Relaxed crystal structures

CaH2P2O7 (C2/c), relaxed in r2SCAN:
{"group": "C2/c", "cell": {"a": 7.357, "b": 8.095, "c": 9.808, "beta": 100.97}, "sites": [["Ca", "4a", 0, 0, 0], ["H", "8f", 0.2138, 0.2929, 0.1508], ["P", "8f", 0.1643, 0.3849, 0.6907], ["O", "4e", 0, 0.5252, 0.25], ["O", "8f", 0.0917, 0.2399, 0.6049], ["O", "8f", 0.195, 0.1728, 0.174], ["O", "8f", 0.2433, 0.0206, 0.8756]]}

Ca3(PO4)2 (R-3m), relaxed in r2SCAN:
{"group": "R-3m", "cell": {"a": 5.244, "c": 18.639}, "sites": [["Ca", "3a", 0, 0, 0], ["Ca", "6c", 0, 0, 0.2032], ["P", "6c", 0, 0, 0.4051], ["O", "6c", 0, 0, 0.3233], ["O", "18h", 0.8397, 0.1603, 0.433]]}

CaHPO4 (Cmc21), relaxed in r2SCAN:
{"group": "Cmc2_1", "cell": {"a": 6.97, "b": 6.208, "c": 7.525}, "sites": [["Ca", "4a", 0, 0.6213, 0.28], ["P", "4a", 0, 0.1235, 0.2193], ["O", "8b", 0.1763, -0.0208, 0.2241], ["O", "4a", 0, 0.2969, 0.0787], ["O", "4a", 0, 0.2617, 0.4047], ["H", "4a", 0, 0.1571, 0.5004]]}

CaHPO4 (C2), relaxed in r2SCAN:
{"group": "I2", "cell": {"a": 7.208, "b": 6.869, "c": 6.189, "beta": 89.29}, "sites": [["Ca", "4c", 0.7347, 0, 0.6269], ["P", "4c", 0.738, 0.0018, 0.1101], ["O", "4c", 0.9154, 0.0584, 0.2613], ["O", "4c", 0.5844, 0.9529, 0.2756], ["O", "4c", 0.7825, 0.8271, 0.9699], ["O", "4c", 0.7078, 0.178, 0.9679], ["H", "4c", 0.9261, 0.203, 0.2516]]}

CaHPO4 (C2), relaxed in PBEsol:
{"group": "I2", "cell": {"a": 7.186, "b": 6.829, "c": 6.165, "beta": 89.27}, "sites": [["Ca", "4c", 0.7367, 0, 0.6269], ["P", "4c", 0.7402, 0.0014, 0.1094], ["O", "4c", 0.9143, 0.0637, 0.2632], ["O", "4c", 0.5846, 0.9448, 0.275], ["O", "4c", 0.7886, 0.8264, 0.9668], ["O", "4c", 0.7039, 0.1782, 0.9661], ["H", "4c", 0.9222, 0.2148, 0.2503]]}

CaHPO4 (Cc), relaxed in r2SCAN:
{"group": "Cc", "cell": {"a": 6.183, "b": 10.051, "c": 5.816, "beta": 122.95}, "sites": [["Ca", "4a", 0.505, 0.8683, 0.99], ["P", "4a", 0.9748, 0.8667, 0.9585], ["O", "4a", 0.237, 0.9305, 0.2196], ["O", "4a", 0.0632, 0.8067, 0.7839], ["O", "4a", 0.7674, 0.9716, 0.8261], ["O", "4a", 0.8902, 0.7583, 0.0822], ["H", "4a", 0.3078, 0.862, 0.372]]}

CaHPO4 (P21), relaxed in PBEsol:
{"group": "P2_1", "cell": {"a": 4.724, "b": 6.837, "c": 4.957, "beta": 98.14}, "sites": [["Ca", "2a", 0.3782, 0, 0.3624], ["P", "2a", 0.8278, 0.0017, 0.8601], ["O", "2a", 0.1611, 0.046, 0.8274], ["O", "2a", 0.8237, 0.9651, 0.1648], ["O", "2a", 0.7318, 0.8225, 0.6887], ["O", "2a", 0.6636, 0.1804, 0.739], ["H", "2a", 0.1897, 0.1922, 0.8223]]}

Ca(H2PO2)2 (C2/c), relaxed in r2SCAN:
{"group": "C2/c", "cell": {"a": 15.498, "b": 5.681, "c": 6.571, "beta": 103.3}, "sites": [["Ca", "4e", 0, 0.8321, 0.25], ["P", "8f", 0.1396, 0.3159, 0.2279], ["O", "8f", 0.074, 0.1363, 0.1089], ["O", "8f", 0.1079, 0.5643, 0.239], ["H", "8f", 0.2155, 0.3154, 0.1438], ["H", "8f", 0.171, 0.2273, 0.4319]]}

CaHPO4 (P-1), relaxed in r2SCAN:
{"group": "P-1", "cell": {"a": 6.053, "b": 6.917, "c": 6.233, "alpha": 91.77, "beta": 57.2, "gamma": 127.16}, "sites": [["Ca", "2i", 0.9614, 0.7364, 0.3909], ["P", "2i", 0.9676, 0.7405, 0.8777], ["O", "2i", 0.3426, 0.9614, 0.8344], ["O", "2i", 0.6608, 0.6066, 0.1994], ["O", "2i", 0.986, 0.5577, 0.7479], ["O", "2i", 0.9742, 0.9078, 0.718], ["H", "2i", 0.3931, 0.1267, 0.8098]]}

CaHPO4 (C2), relaxed in r2SCAN:
{"group": "I2", "cell": {"a": 6.796, "b": 6.189, "c": 7.131, "beta": 89.79}, "sites": [["Ca", "2a", 0, 0.515, 0], ["Ca", "2b", 0.5, 0.7608, 0], ["P", "2a", 0, -0.0098, 0], ["P", "2b", 0.5, 0.2709, 0], ["O", "4c", 0.069, 0.1508, 0.1623], ["O", "4c", 0.8253, 0.8541, 0.0508], ["O", "4c", 0.4373, 0.1167, 0.1647], ["O", "4c", 0.6746, 0.4179, 0.043], ["H", "4c", 0.2262, 0.138, 0.1693]]}

CaHPO4 (Cc), relaxed in PBEsol:
{"group": "Cc", "cell": {"a": 6.938, "b": 6.203, "c": 7.226, "beta": 103.27}, "sites": [["Ca", "4a", 0, 0.6395, 0.25], ["P", "4a", 0.0013, 0.1355, 0.2313], ["O", "4a", 0.0628, 0.288, 0.4207], ["O", "4a", 0.9527, 0.2959, 0.0643], ["O", "4a", 0.1806, -0.0085, 0.2377], ["O", "4a", 0.8207, 0.002, 0.244], ["H", "4a", 0.2098, 0.26, 0.4778]]}

CaHPO4 (P21), relaxed in PBEsol:
{"group": "P2_1", "cell": {"a": 4.758, "b": 6.911, "c": 4.598, "beta": 96.56}, "sites": [["Ca", "2a", 0.6987, 0.018, 0.5805], ["P", "2a", 0.1981, 0.0026, 0.0706], ["O", "2a", 0.3697, 0.1936, 0.2008], ["O", "2a", 0.3722, 0.8318, 0.2171], ["O", "2a", 0.2105, 0.0062, 0.74], ["O", "2a", 0.8965, 0.0134, 0.1442], ["H", "2a", 0.4764, 0.2494, 0.0324]]}

CaHPO4 (Cc), relaxed in r2SCAN:
{"group": "Cc", "cell": {"a": 6.981, "b": 6.228, "c": 7.22, "beta": 102.22}, "sites": [["Ca", "4a", 0, 0.6405, 0.25], ["P", "4a", 0.0029, 0.1359, 0.2295], ["O", "4a", 0.0588, 0.2872, 0.4194], ["O", "4a", 0.9622, 0.2958, 0.0659], ["O", "4a", 0.18, 0.9927, 0.2382], ["O", "4a", 0.823, 0.006, 0.2428], ["H", "4a", 0.1999, 0.2644, 0.4744]]}
